Relaxed surfaces of Ni3O5H4 (Pnma)

Miller indices refer to the conventional cell with roughly a = 9.7 Å, b = 3.0 Å, c = 14.7 Å. A slab's termination, or an adsorbate's site, needn't be the most stable one. Unless it was free, the lattice is the bulk crystal's, which may come from another functional.

A (101) slab (32 H, 24 Ni and 40 O atoms), relaxed in r2SCAN:
96
Lattice="3.0471 0 0 0 17.6231 0 0 0 30.0368" pbc="T T F"
H 0.762 2.368 7.138
H 0.762 11.703 7.187
H 2.285 8.603 7.548
H 0.762 15.785 7.704
O 0.762 1.654 7.78
O 0.762 10.976 7.812
Ni 2.285 0.343 7.937
O 0.762 16.704 7.975
H 0.762 6.075 8.058
O 2.285 8.602 8.508
H 2.285 3.576 8.656
O 0.762 6.066 9.017
Ni 2.285 10.553 9.032
H 2.285 12.743 8.968
O 2.285 3.431 9.608
Ni 0.762 8.025 9.681
Ni 0.762 2.082 9.848
O 2.285 0.564 9.949
O 2.285 12.598 9.919
H 2.285 14.444 9.993
Ni 0.762 16.672 10.093
Ni 2.285 5.471 10.2
O 2.285 15.394 10.222
O 0.762 10.024 10.41
O 2.285 7.455 11.048
Ni 0.762 12.076 11.152
O 0.762 5.09 11.474
H 0.762 4.15 11.675
Ni 2.285 9.453 11.725
O 0.762 1.941 11.876
Ni 2.285 0.585 12.075
O 0.762 13.887 12.219
Ni 2.285 15.251 12.219
O 0.762 16.795 12.164
O 2.285 11.395 12.321
Ni 0.762 6.896 12.447
H 0.762 2.587 12.586
O 0.762 8.864 12.968
H 0.762 13.602 13.138
H 2.285 11.651 13.246
H 2.285 5.306 13.331
O 2.285 6.214 13.656
H 0.762 9.35 13.796
O 2.285 0.591 14.115
O 2.285 15.534 14.219
Ni 0.762 16.862 14.33
H 2.285 1.416 14.606
H 0.762 7.959 15.003
H 2.285 15.001 15.02
H 0.762 3.922 15.418
Ni 2.285 6.099 15.693
O 0.762 7.427 15.804
O 0.762 4.747 15.909
H 2.285 13.611 16.228
O 0.762 16.747 16.368
H 0.762 0.031 16.692
H 0.762 11.308 16.778
H 2.285 9.358 16.886
O 2.285 14.097 17.056
H 2.285 2.75 17.438
Ni 2.285 16.065 17.577
O 0.762 11.565 17.703
Ni 0.762 7.709 17.805
O 2.285 9.073 17.805
Ni 0.762 4.752 17.949
O 2.285 6.166 17.859
O 2.285 3.397 18.148
H 2.285 1.188 18.349
Ni 0.762 13.508 18.299
O 2.285 0.248 18.55
Ni 2.285 10.885 18.872
O 0.762 15.506 18.976
O 2.285 12.937 19.614
O 0.762 7.567 19.801
Ni 0.762 17.49 19.824
Ni 2.285 6.288 19.931
H 0.762 8.516 20.03
O 0.762 4.774 20.074
O 0.762 10.364 20.105
Ni 2.285 3.256 20.176
Ni 2.285 14.936 20.343
O 0.762 1.907 20.416
Ni 0.762 12.408 20.992
O 2.285 16.895 21.007
H 0.762 10.217 21.056
H 0.762 1.761 21.367
O 0.762 14.359 21.516
O 2.285 6.256 22.048
H 2.285 16.884 21.966
Ni 0.762 4.994 22.086
O 2.285 3.684 22.243
O 2.285 11.986 22.212
H 2.285 7.176 22.32
H 0.762 14.357 22.476
H 2.285 11.257 22.835
H 2.285 2.97 22.884

A (100) slab (32 H, 24 Ni and 40 O atoms), relaxed in r2SCAN with the first 66 atoms held:
96
Lattice="3.0471 0 0 0 14.7175 0 0 0 36.1533" pbc="T T F"
O 2.285 3.787 11.647
H 0.762 6.702 11.837
Ni 2.285 0.043 12.039
O 2.285 11.355 12.381
O 0.762 1.249 12.682
O 0.762 6.274 12.696
H 2.285 8.671 12.819
H 2.285 10.479 12.781
Ni 0.762 12.406 13.191
Ni 2.285 5.048 13.268
H 0.762 1.312 13.641
H 0.762 3.12 13.679
O 2.285 8.607 13.778
O 2.285 13.633 13.763
O 0.762 3.997 14.079
Ni 0.762 7.402 14.42
H 2.285 14.061 14.623
O 0.762 11.145 14.812
O 2.285 6.142 15.156
Ni 2.285 9.887 15.38
H 0.762 11.7 15.6
H 2.285 3.017 15.706
Ni 0.762 4.831 15.926
O 0.762 8.575 16.151
O 2.285 3.572 16.494
H 0.762 0.657 16.684
Ni 2.285 7.316 16.886
O 2.285 10.721 17.228
O 0.762 1.085 17.543
O 0.762 6.11 17.529
H 2.285 11.597 17.628
H 2.285 13.405 17.666
Ni 0.762 9.67 18.038
Ni 2.285 2.311 18.115
H 0.762 4.239 18.525
H 0.762 6.046 18.487
O 2.285 8.444 18.61
O 2.285 13.469 18.624
O 0.762 3.362 18.926
Ni 0.762 14.674 19.267
H 2.285 8.016 19.47
O 0.762 10.931 19.659
O 2.285 1.217 20.003
Ni 2.285 12.19 20.227
H 0.762 10.376 20.447
H 2.285 4.342 20.553
Ni 0.762 2.528 20.773
O 0.762 13.501 20.998
O 2.285 3.787 21.341
H 0.762 6.702 21.531
Ni 2.285 0.043 21.733
O 2.285 11.355 22.075
O 0.762 1.249 22.376
O 0.762 6.274 22.39
H 2.285 8.671 22.513
H 2.285 10.479 22.475
Ni 0.762 12.406 22.885
Ni 2.285 5.048 22.962
H 0.762 1.312 23.334
H 0.762 3.12 23.372
O 2.285 8.607 23.471
O 2.285 13.633 23.457
O 0.762 3.997 23.772
Ni 0.762 7.402 24.114
H 2.285 14.061 24.316
O 0.762 11.145 24.506
H 0.762 0.54 7.083
O 0.762 1.125 7.842
H 2.285 12.874 8.215
Ni 2.285 2.188 8.519
H 0.762 4.307 8.984
O 2.285 13.488 8.954
O 0.762 3.36 9.141
Ni 0.762 14.604 9.576
O 0.762 11.176 9.706
H 0.762 10.257 9.985
O 2.285 1.241 10.302
Ni 2.285 12.164 10.527
H 2.285 4.399 10.905
Ni 0.762 2.52 11.086
O 0.762 13.558 11.339
O 2.285 6.2 24.814
Ni 2.285 9.88 25.067
H 0.762 11.757 25.249
Ni 0.762 4.807 25.627
O 0.762 8.601 25.851
H 2.285 2.901 26.168
O 2.285 3.819 26.447
Ni 2.285 7.248 26.577
O 2.285 10.72 27.012
O 0.762 6.132 27.2
H 2.285 11.667 27.17
Ni 0.762 9.548 27.635
H 0.762 5.518 27.938
O 2.285 8.486 28.312
H 2.285 7.901 29.071

A (001) slab (32 H, 24 Ni and 40 O atoms), relaxed in r2SCAN:
96
Lattice="6.0941 0 0 0 9.6938 0 0 0 30.0219" pbc="T T F"
H 5.345 0.788 6.788
H 0.838 8.158 6.91
H 3.757 8.158 6.91
H 2.297 1.585 7.271
O 2.297 0.665 7.542
O 5.345 0.977 7.729
O 0.778 7.974 7.85
O 3.817 7.974 7.85
Ni 0.775 0.191 8.736
Ni 3.82 0.191 8.736
Ni 2.297 7.373 8.965
Ni 5.345 7.372 8.952
H 0.718 2.567 9.554
H 3.877 2.567 9.554
O 0.776 1.735 10.03
O 3.819 1.735 10.03
O 0.77 6.644 10.06
O 3.825 6.644 10.06
O 2.297 9.057 10.086
O 5.345 9.054 10.084
H 0.768 5.761 10.435
H 3.827 5.761 10.435
Ni 5.345 1.145 11.216
Ni 2.297 1.157 11.218
Ni 0.774 8.347 11.318
Ni 3.821 8.347 11.318
H 2.297 3.649 11.861
H 5.345 3.648 11.867
O 2.297 2.837 12.373
O 5.345 2.831 12.368
O 0.775 0.375 12.475
O 3.82 0.375 12.475
O 2.297 7.676 12.505
O 5.345 7.677 12.506
H 2.297 6.72 12.601
H 5.345 6.721 12.601
Ni 0.774 2.266 13.583
Ni 3.821 2.266 13.583
Ni 2.297 9.295 13.784
Ni 5.345 9.295 13.785
H 0.775 4.658 14.306
H 3.82 4.658 14.306
H 2.297 6.687 14.4
H 5.345 6.686 14.4
O 2.297 1.445 14.627
O 5.345 1.444 14.626
O 0.774 3.873 14.866
O 3.821 3.873 14.866
O 0.774 8.72 15.039
O 3.821 8.72 15.039
O 2.297 6.292 15.278
O 5.345 6.291 15.279
H 2.297 1.841 15.505
H 5.345 1.839 15.505
H 0.775 9.505 15.598
H 3.82 9.505 15.598
Ni 2.297 4.448 16.121
Ni 5.345 4.448 16.12
Ni 0.774 7.113 16.322
Ni 3.821 7.113 16.322
H 2.297 1.872 17.304
H 5.345 1.873 17.303
O 2.297 2.828 17.4
O 5.345 2.829 17.398
O 0.775 5.222 17.43
O 3.82 5.222 17.43
O 2.297 7.683 17.533
O 5.345 7.677 17.537
H 2.297 8.495 18.044
H 5.345 8.495 18.039
Ni 0.774 3.499 18.586
Ni 3.821 3.499 18.586
Ni 2.297 6.003 18.687
Ni 5.345 5.991 18.689
H 0.768 0.913 19.469
H 3.827 0.913 19.469
O 0.77 1.796 19.843
O 3.825 1.796 19.843
O 2.297 4.209 19.818
O 5.345 4.206 19.821
O 0.776 6.581 19.875
O 3.819 6.581 19.875
H 0.718 7.413 20.352
H 3.877 7.413 20.352
Ni 2.297 2.525 20.939
Ni 5.345 2.524 20.952
Ni 0.775 5.036 21.169
Ni 3.82 5.036 21.169
O 0.778 3.125 22.055
O 3.817 3.125 22.055
O 5.345 5.821 22.176
O 2.297 5.509 22.363
H 2.297 6.43 22.635
H 0.838 3.309 22.994
H 3.757 3.309 22.994
H 5.345 5.632 23.118

A (101) slab (64 H, 48 Ni and 80 O atoms), relaxed in r2SCAN:
192
Lattice="6.0941 0 0 3.0471 17.6231 0 0 0 30.0368" pbc="T T F"
H 5.324 6.51 7.039
H 5.323 15.283 7.105
H 8.37 15.283 7.103
H 2.276 5.735 7.479
H 3.741 9.048 7.531
H 6.906 9.048 7.531
H 2.276 1.859 7.702
H 5.324 1.857 7.69
O 2.276 6.644 7.787
O 5.323 15.987 7.756
O 8.37 15.988 7.755
Ni 3.8 17.3 7.921
Ni 6.847 17.301 7.921
O 2.276 0.937 7.966
O 5.323 0.939 7.968
O 5.323 6.244 7.962
H 5.323 11.545 8.022
H 2.276 11.553 8.023
O 3.802 8.978 8.486
O 6.845 8.977 8.486
H 3.801 14.062 8.614
H 6.846 14.062 8.614
H 4.1 4.91 9.006
H 6.548 4.91 9.006
Ni 3.79 7.038 9.048
Ni 6.857 7.038 9.048
O 2.276 11.532 8.982
O 5.323 11.537 8.98
O 3.8 14.192 9.568
O 6.847 14.193 9.568
Ni 2.276 9.58 9.668
Ni 5.324 9.584 9.662
Ni 5.323 15.546 9.82
Ni 8.371 15.546 9.819
O 3.84 5.009 9.932
O 6.808 5.009 9.932
O 3.799 17.061 9.93
O 6.848 17.061 9.93
H 0.772 3.184 9.983
H 3.781 3.184 9.983
Ni 2.277 0.956 10.082
Ni 5.324 0.962 10.08
O 0.757 2.235 10.221
O 3.797 2.235 10.222
Ni 3.8 12.15 10.16
Ni 6.847 12.15 10.16
O 2.277 7.601 10.413
O 5.324 7.602 10.414
O 3.801 10.168 11.022
O 6.846 10.169 11.022
Ni 2.277 5.55 11.141
Ni 5.324 5.534 11.202
O 2.276 12.539 11.43
O 5.323 12.539 11.43
H 5.324 13.481 11.623
H 8.371 13.481 11.623
Ni 3.801 8.176 11.725
Ni 6.846 8.177 11.724
O 5.324 15.677 11.849
O 8.371 15.676 11.849
Ni 3.8 17.033 12.054
Ni 6.848 17.033 12.054
O 2.277 0.822 12.153
O 5.324 0.823 12.152
Ni 0.754 2.371 12.213
Ni 3.799 2.371 12.214
O 2.277 3.74 12.207
O 5.324 3.73 12.255
O 3.785 6.236 12.335
O 6.863 6.236 12.335
Ni 2.277 10.744 12.418
Ni 5.324 10.742 12.418
H 5.323 15.028 12.557
H 8.37 15.028 12.558
O 2.277 8.779 12.958
O 5.324 8.776 12.961
H 2.276 4.029 13.125
H 5.324 3.984 13.184
H 3.755 5.985 13.26
H 6.893 5.986 13.261
H 3.802 12.34 13.297
H 6.847 12.339 13.298
O 3.801 11.432 13.621
O 6.848 11.431 13.621
H 2.274 8.298 13.789
H 5.327 8.289 13.788
O 3.799 17.019 14.097
O 6.848 17.019 14.096
O 0.755 2.077 14.211
O 3.798 2.076 14.211
Ni 2.277 0.747 14.314
Ni 5.324 0.75 14.315
H 3.799 16.192 14.585
H 6.85 16.192 14.585
H 0.76 2.6 15.019
H 3.793 2.599 15.019
H 2.284 9.697 14.956
H 5.318 9.695 14.956
H 5.327 13.726 15.391
H 8.37 13.726 15.39
Ni 3.802 11.548 15.661
Ni 6.848 11.545 15.661
O 2.28 10.219 15.764
O 5.323 10.219 15.764
O 2.277 12.899 15.879
O 5.326 12.9 15.879
H 0.752 4.006 16.188
H 3.806 3.997 16.188
O 2.278 0.864 16.354
O 5.325 0.864 16.355
H 2.324 6.31 16.716
H 5.281 6.309 16.715
H 5.324 17.579 16.678
H 8.373 17.579 16.678
H 6.849 8.311 16.791
H 3.802 8.265 16.851
O 0.755 3.52 17.016
O 3.802 3.516 17.018
H 3.803 14.889 17.418
H 6.848 14.889 17.417
Ni 0.755 1.553 17.557
Ni 3.802 1.552 17.558
O 2.294 6.059 17.642
O 5.31 6.059 17.642
O 6.849 8.565 17.72
O 3.802 8.555 17.769
Ni 2.28 9.924 17.762
Ni 5.324 9.924 17.762
O 3.801 11.472 17.823
O 6.849 11.472 17.823
Ni 2.277 12.885 17.921
Ni 5.326 12.885 17.922
O 3.802 14.241 18.127
O 6.849 14.242 18.127
Ni 2.277 4.119 18.251
Ni 5.327 4.119 18.252
H 3.802 16.437 18.352
H 6.849 16.437 18.352
O 3.802 17.379 18.545
O 6.849 17.379 18.545
Ni 3.802 6.744 18.835
Ni 6.849 6.761 18.774
O 2.277 2.126 18.954
O 5.327 2.126 18.954
O 3.802 4.694 19.563
O 6.849 4.694 19.563
Ni 2.279 0.144 19.815
Ni 5.326 0.144 19.815
O 2.282 10.06 19.754
O 5.322 10.06 19.754
Ni 3.802 11.339 19.894
Ni 6.849 11.333 19.895
O 2.239 7.287 20.044
O 5.365 7.285 20.045
H 2.297 9.111 19.993
H 5.306 9.111 19.993
O 2.277 12.857 20.046
O 5.326 12.857 20.046
Ni 3.802 14.372 20.156
Ni 6.849 14.372 20.156
Ni 0.755 2.711 20.314
Ni 3.802 2.714 20.308
O 5.325 15.725 20.408
O 8.373 15.725 20.408
Ni 2.288 5.257 20.928
Ni 5.316 5.257 20.929
O 0.755 0.757 20.995
O 3.802 0.762 20.994
H 1.979 7.385 20.971
H 5.625 7.386 20.971
H 5.324 15.856 21.361
H 8.374 15.856 21.361
O 2.277 3.317 21.49
O 5.328 3.317 21.49
H 0.755 0.75 21.954
H 3.802 0.741 21.952
O 6.85 6.05 22.016
O 3.802 11.358 22.009
O 6.849 11.356 22.007
Ni 2.278 12.618 22.055
Ni 5.326 12.618 22.055
O 3.802 5.65 22.189
O 3.802 13.931 22.22
O 6.849 13.931 22.22
H 3.802 10.436 22.273
H 6.849 10.438 22.286
H 2.338 3.246 22.445
H 5.267 3.246 22.445
H 3.802 6.559 22.498
H 6.85 5.784 22.938
H 3.802 14.635 22.871
H 6.849 14.635 22.872
